Relaxed structures from a DFT study of an extra C atom in amorphous Ta2N

They can include metastable forms, forms that only their symmetry keeps from distorting, and reference structures, such as a clean host or a free molecule. Many lattices were held, and may come from another functional. Learned potentials proposed many of the starting structures, and made any amorphous part.

A cell of the glass with one added C atom (1 C, 36 N and 72 Ta atoms), relaxed in r2SCAN:
109
Lattice="11.782 -0.0307 0.1631 -0.0304 11.4613 0.0412 0.1618 0.0413 11.2557" pbc="T T T"
N 3.674 1.351 0.067
Ta 4.813 3.211 0.218
Ta 1.899 2.403 0.311
Ta 1.961 6.974 0.324
Ta 5.485 0.297 0.427
Ta 10.607 2.302 0.495
Ta 3.481 9.418 0.502
Ta 0.325 4.633 0.7
Ta 6.374 8.978 0.804
Ta 9.31 9.485 0.924
N 6.178 6.654 0.968
Ta 7.541 2.502 1.064
Ta 10.848 7.287 1.457
Ta 0.657 11.303 1.515
C 11.629 9.32 1.582
N 5.555 1.978 1.74
Ta 3.021 4.758 1.74
Ta 9.386 4.707 1.951
Ta 9.077 0.569 2.232
Ta 3.383 0.861 2.221
Ta 4.414 7.285 2.181
N 6.281 10.565 2.171
N 11.042 1.328 2.323
N 2.828 2.811 2.344
Ta 7.744 7.018 2.303
N 2.474 10.437 2.352
N 2.453 6.628 2.532
Ta 1.639 8.557 2.561
Ta 5.738 5.023 2.747
N 9.425 8.263 2.687
N 11.163 4.11 2.836
Ta 0.84 2.743 2.906
Ta 0.567 5.845 3.214
Ta 6.174 0.88 3.35
Ta 4.58 9.857 3.291
Ta 7.719 9.738 3.479
Ta 10.865 9.473 3.637
N 8.75 5.186 3.849
Ta 7.571 3.402 4.09
N 9.412 10.868 4.064
Ta 11.122 0.729 4.304
Ta 3.575 3.217 4.264
N 5.58 3.332 4.349
Ta 9.885 6.919 4.349
Ta 1.625 10.596 4.366
Ta 3.117 6.216 4.508
N 7.847 7.689 4.452
Ta 5.794 7.65 4.625
Ta 10.26 3.906 4.809
Ta 3.953 0.562 5.042
N 0.071 2.514 4.994
Ta 8.484 0.921 5.176
N 11.38 5.79 5.334
N 10.435 8.566 5.531
Ta 7.831 5.787 5.648
Ta 1.073 4.352 5.745
Ta 0.642 7.767 5.776
N 3.21 4.51 5.936
Ta 5.321 4.91 5.905
Ta 3.44 8.976 5.941
N 4.415 6.989 6.033
Ta 1.471 1.26 6.137
Ta 6.217 10.441 6.055
Ta 5.93 1.939 6.208
N 2.54 10.914 6.323
Ta 8.429 8.435 6.464
N 8.331 10.54 6.462
Ta 10.496 10.443 6.57
Ta 8.096 3.374 7.008
Ta 10.775 2.189 7.061
Ta 10.499 5.502 7.31
N 1.215 2.903 7.356
Ta 3.099 6.078 7.447
N 2.021 8.101 7.408
N 11.829 0.329 7.541
Ta 3.394 3.012 7.619
Ta 5.779 7.602 7.596
Ta 4.06 0.022 7.729
N 4.811 9.484 7.659
Ta 1.244 10.134 7.784
N 6.187 0.343 7.86
Ta 8.333 0.575 7.891
N 7.667 8.185 8.35
Ta 8.079 6.105 8.516
Ta 5.552 4.857 8.718
Ta 0.693 7.094 8.765
Ta 0.467 4.021 8.851
N 7.424 4.016 9.036
Ta 3.288 8.711 9.133
Ta 6.242 2.091 9.194
Ta 9.439 8.811 9.301
Ta 9.298 2.956 9.44
N 4.421 3.273 9.411
Ta 11.275 0.437 9.5
Ta 6.192 10.287 9.491
Ta 2.86 4.784 9.945
N 0.856 5.678 10.25
Ta 2.689 11.483 10.176
Ta 10.135 5.803 10.342
N 5.195 8.623 10.267
N 10.927 7.697 10.422
N 10.35 10.388 10.532
Ta 8.596 0.268 10.628
Ta 0.533 9.319 10.581
Ta 4.86 6.634 10.709
N 7.94 9.615 10.661
N 0.673 1.106 10.879
Ta 7.299 5.023 11.077
N 9.153 3.935 11.353

A cell of the glass after its guest was taken out (36 N and 72 Ta atoms), relaxed in r2SCAN:
108
Lattice="11.782 -0.0307 0.1631 -0.0304 11.4613 0.0412 0.1618 0.0413 11.2557" pbc="T T T"
N 3.646 1.324 0.066
Ta 4.784 3.193 0.205
Ta 1.899 2.367 0.349
Ta 5.461 0.29 0.44
Ta 1.945 6.997 0.385
Ta 10.686 2.103 0.544
Ta 3.431 9.427 0.542
Ta 0.25 4.596 0.625
Ta 6.345 8.997 0.794
Ta 9.265 9.428 0.901
N 6.173 6.641 0.966
Ta 7.505 2.509 1.074
Ta 10.884 7.253 1.43
Ta 0.653 11.254 1.57
Ta 3.029 4.733 1.739
N 5.499 1.957 1.769
Ta 9.277 4.673 1.895
Ta 9.071 0.488 2.249
Ta 3.361 0.842 2.245
Ta 4.426 7.266 2.194
N 6.272 10.568 2.188
Ta 7.751 7.032 2.279
N 11.031 1.265 2.377
N 2.79 2.792 2.359
N 2.476 10.402 2.384
N 2.465 6.578 2.534
N 9.509 8.258 2.647
Ta 1.709 8.517 2.744
N 11.104 4.082 2.756
Ta 5.758 5.006 2.76
Ta 0.804 2.741 2.916
Ta 0.559 5.823 3.18
Ta 4.572 9.861 3.303
Ta 6.158 0.889 3.365
Ta 7.705 9.733 3.499
Ta 10.91 9.44 3.617
N 8.709 5.167 3.765
Ta 7.546 3.373 4.145
N 9.423 10.823 4.106
Ta 11.078 0.725 4.339
Ta 3.561 3.189 4.269
Ta 9.886 6.901 4.323
N 5.557 3.331 4.369
N 7.849 7.688 4.418
Ta 1.592 10.623 4.388
Ta 3.108 6.2 4.51
Ta 5.781 7.64 4.631
Ta 10.234 3.908 4.766
Ta 3.94 0.545 5.068
Ta 8.455 0.906 5.203
N 11.809 2.486 5.17
N 11.379 5.784 5.302
N 10.42 8.567 5.502
Ta 7.824 5.786 5.603
Ta 1.058 4.341 5.702
Ta 0.639 7.765 5.756
N 3.193 4.493 5.926
Ta 5.304 4.91 5.923
N 4.386 6.985 6.032
Ta 3.424 8.983 5.96
Ta 6.198 10.434 6.063
Ta 1.437 1.289 6.152
Ta 5.914 1.943 6.25
N 2.508 10.934 6.335
Ta 8.389 8.453 6.412
N 8.309 10.549 6.513
Ta 10.474 10.43 6.56
Ta 8.096 3.398 7.014
Ta 10.744 2.242 7.107
Ta 10.505 5.585 7.263
N 1.184 2.943 7.369
Ta 3.026 6.091 7.429
N 1.989 8.115 7.414
N 11.804 0.341 7.521
Ta 3.363 3.043 7.624
Ta 5.752 7.588 7.59
Ta 4.029 0.041 7.742
N 4.81 9.5 7.67
Ta 1.223 10.149 7.807
N 6.163 0.378 7.887
Ta 8.317 0.604 7.917
N 7.634 8.205 8.316
Ta 8.058 6.132 8.488
Ta 5.554 4.831 8.699
Ta 0.456 4.146 8.819
Ta 0.668 7.223 8.829
N 7.44 4.032 9.052
Ta 3.281 8.725 9.138
Ta 9.415 8.879 9.246
Ta 6.283 2.097 9.267
N 4.385 3.263 9.409
Ta 11.247 0.361 9.471
Ta 6.168 10.299 9.483
Ta 9.253 3.044 9.575
Ta 2.884 4.806 9.997
Ta 2.639 11.458 10.178
N 0.95 5.793 10.278
Ta 10.091 5.921 10.287
N 5.176 8.644 10.292
N 10.808 7.795 10.462
Ta 8.592 0.287 10.644
N 10.779 3.948 10.632
N 7.928 9.634 10.621
N 10.364 10.377 10.592
Ta 4.861 6.654 10.698
Ta 0.502 9.312 10.716
N 0.704 1.035 10.846
Ta 7.288 4.977 11.104

A cell of the glass with one added C atom (1 C, 36 N and 72 Ta atoms), relaxed in r2SCAN:
109
Lattice="11.5272 -0.1312 -0.1711 -0.134 11.6302 0.1434 -0.1839 0.1497 11.1985" pbc="T T T"
N 4.253 2.071 0.059
N 0.561 0.231 0.195
Ta 10.568 4.028 0.166
Ta 11.186 6.91 0.199
Ta 1.87 1.954 0.27
Ta 6.918 7.694 0.33
N 8.523 3.689 0.564
Ta 4.444 6.344 0.58
N 9.056 7.491 0.745
N 5.157 4.424 0.774
Ta 2.228 8.356 0.782
Ta 1.819 4.975 0.916
Ta 5.797 1.007 1.022
Ta 4.765 9.928 1.028
Ta 10.657 1.225 1.151
N 0.189 8.812 1.272
N 2.734 10.314 1.59
Ta 3.826 3.223 1.819
Ta 8.856 5.625 1.772
N 4.046 7.942 1.896
Ta 8.366 11.338 1.891
Ta 0.672 10.715 2.042
Ta 8.172 2.557 2.327
N 10.429 3.146 2.334
Ta 8.422 8.571 2.575
Ta 3.16 0.377 2.79
N 7.051 0.876 2.805
Ta 5.972 4.79 2.754
N 2.214 4.272 2.884
Ta 0.908 2.607 3.038
Ta 3.248 6.168 2.994
Ta 0.129 5.256 3.105
Ta 5.85 7.733 3.208
Ta 0.504 7.945 3.195
Ta 3.252 9.112 3.45
Ta 6.132 10.583 3.355
N 8.016 4.484 3.502
C 9.941 6.924 3.469
N 11.217 9.882 3.47
Ta 5.445 1.926 3.687
Ta 10.542 0.158 4.008
N 8.531 10.491 4.007
Ta 9.738 3.425 4.451
Ta 8.052 6.357 4.534
N 3.718 1.403 4.682
Ta 3.164 3.702 4.688
N 11.35 1.976 4.813
Ta 9.969 8.898 4.778
Ta 7.698 0.782 5.02
Ta 1.229 10.11 5.069
Ta 2.062 6.551 5.201
Ta 4.921 5.87 5.32
Ta 4.298 11.008 5.274
Ta 1.74 1.216 5.378
Ta 6.752 3.665 5.357
N 6.242 7.508 5.357
N 0.471 8.131 5.399
Ta 10.759 6.221 5.483
Ta 7.288 9.303 5.687
N 3.031 9.32 5.782
N 8.433 2.641 6.068
N 4.697 4.026 6.267
Ta 0.467 3.879 6.365
N 9.314 9.722 6.545
Ta 4.562 1.878 6.56
N 2.441 2.885 6.575
Ta 10.137 1.626 6.71
Ta 4.601 8.343 6.709
N 1.039 5.945 6.91
Ta 7.145 6.547 7.119
Ta 11.206 10.652 7.098
Ta 8.993 4.498 7.343
Ta 1.596 8.138 7.321
Ta 2.878 4.81 7.459
Ta 5.779 11.027 7.544
Ta 9.43 7.955 7.575
Ta 2.676 10.836 7.594
Ta 7.305 1.834 7.815
Ta 8.566 10.93 8.014
N 0.107 2.425 8.134
Ta 5.734 4.024 8.148
N 3.374 7.369 8.235
Ta 2.153 1.73 8.331
Ta 11.255 5.985 8.376
N 9.142 1.36 8.692
Ta 6.854 8.809 8.837
N 7.08 5.345 8.94
N 1.093 11.416 8.865
Ta 5.111 6.505 9.082
N 10.291 10.385 9.195
N 9.783 4.557 9.254
Ta 11.008 0.778 9.371
Ta 4.621 1.197 9.502
Ta 0.736 3.807 9.512
N 10.306 7.696 9.541
Ta 3.889 9.108 9.527
Ta 0.498 9.223 9.466
N 6.646 2.781 9.615
Ta 8.523 6.495 9.836
Ta 2.205 6.641 9.834
Ta 3.617 4.055 10.22
Ta 6.673 11.119 10.415
N 0.392 5.627 10.536
Ta 8.272 1.965 10.606
N 5.671 9.349 10.628
Ta 9.146 9.493 10.715
Ta 2.211 11.199 10.705
Ta 6.626 4.558 10.901
N 8.769 11.565 11.125

A cell of the glass with one added C atom (1 C, 36 N and 72 Ta atoms), relaxed in r2SCAN:
109
Lattice="11.5952 0.0112 0.1437 0.0127 11.5735 0.2392 0.1393 0.2396 11.2834" pbc="T T T"
Ta 4.675 2.828 0.278
N 1.575 6.428 0.332
Ta 6.468 5.416 0.458
Ta 11.206 7.313 0.512
Ta 3.726 10.225 0.55
Ta 0.82 10.29 0.591
Ta 6.418 9.917 0.768
N 6.472 1.737 0.858
Ta 3.518 5.59 0.914
Ta 9.457 9.818 0.986
Ta 2.366 1.234 1.335
N 9.329 7.618 1.254
Ta 1.07 4.165 1.362
N 10.777 5.11 1.509
N 5.109 4.39 1.702
Ta 8.01 0.564 1.903
Ta 8.655 5.412 2.002
Ta 1.896 7.665 1.957
Ta 7.448 7.84 1.987
C 0.546 2.243 2.068
Ta 4.942 0.7 2.219
Ta 9.978 2.973 2.252
Ta 4.557 7.984 2.323
Ta 6.774 3.125 2.463
N 7.957 9.957 2.543
Ta 11.336 0.318 2.78
Ta 3.853 3.335 3.116
Ta 11.535 9.045 3.139
Ta 2.739 10.314 3.158
Ta 5.862 5.653 3.35
N 8.238 2.113 3.466
Ta 10.982 5.919 3.494
Ta 6.117 9.982 3.632
N 6.43 7.689 3.741
Ta 2.115 5.37 3.915
N 0.935 7.286 3.882
N 9.914 7.925 3.92
N 4.242 9.051 4.212
Ta 2.475 1.126 4.346
N 2.195 3.185 4.318
N 5.554 3.843 4.263
Ta 9.143 9.898 4.292
Ta 0.153 3.121 4.386
Ta 8.618 3.957 4.552
Ta 9.447 1.13 4.705
Ta 8.302 6.903 4.747
Ta 2.372 8.225 5.043
N 0.353 5.119 5.087
N 2.461 10.511 5.343
Ta 0.42 10.716 5.285
Ta 5.346 7.721 5.469
Ta 5.428 2.357 5.591
Ta 11.062 7.915 5.689
N 10.172 2.785 5.809
Ta 4.254 5.156 5.769
N 8.375 11.278 5.827
Ta 4.466 10.811 5.852
N 3.75 1.201 5.977
N 7.291 2.868 6.445
Ta 7.094 9.768 6.447
Ta 2.554 3.017 6.457
Ta 10.275 5.297 6.468
Ta 6.948 5.149 6.667
Ta 1.556 5.769 6.784
Ta 11.541 1.44 7.01
N 5.077 9.121 7.08
N 5.241 6.375 7.223
Ta 9.816 10.659 7.299
Ta 7.328 0.667 7.353
Ta 9.049 7.952 7.527
Ta 1.016 8.926 7.553
Ta 9.093 3.05 7.681
N 9.48 1.028 7.769
Ta 3.587 7.648 7.841
N 0.291 10.928 7.761
Ta 4.141 1.117 8.011
N 1.856 1.791 8.047
Ta 6.516 7.757 8.255
Ta 6.252 3.017 8.437
Ta 0.426 3.641 8.422
N 1.562 7.103 8.479
N 10.157 4.681 8.598
N 2.761 9.515 8.551
Ta 11.093 6.679 8.816
Ta 4.808 10.155 8.929
Ta 8.18 5.315 9.058
Ta 1.884 11.336 9.136
Ta 5.05 5.456 9.209
Ta 7.837 10.014 9.439
N 4.698 2.1 9.713
Ta 10.816 9.569 9.722
Ta 9.307 0.796 9.812
Ta 2.608 2.647 9.916
Ta 1.978 5.572 9.856
N 3.711 6.955 9.953
N 6.486 4.235 10.173
Ta 6.255 0.797 10.271
Ta 2.355 8.496 10.375
N 3.622 4.447 10.455
N 0.818 3.698 10.575
Ta 8.708 7.609 10.56
N 1.844 0.812 10.735
Ta 5.449 7.937 10.744
Ta 10.55 4.766 10.796
N 10.877 11.35 10.974
Ta 8.148 3.143 11.125
N 8.589 5.376 11.137
N 8.096 11.332 11.318
Ta 11.481 1.786 11.423
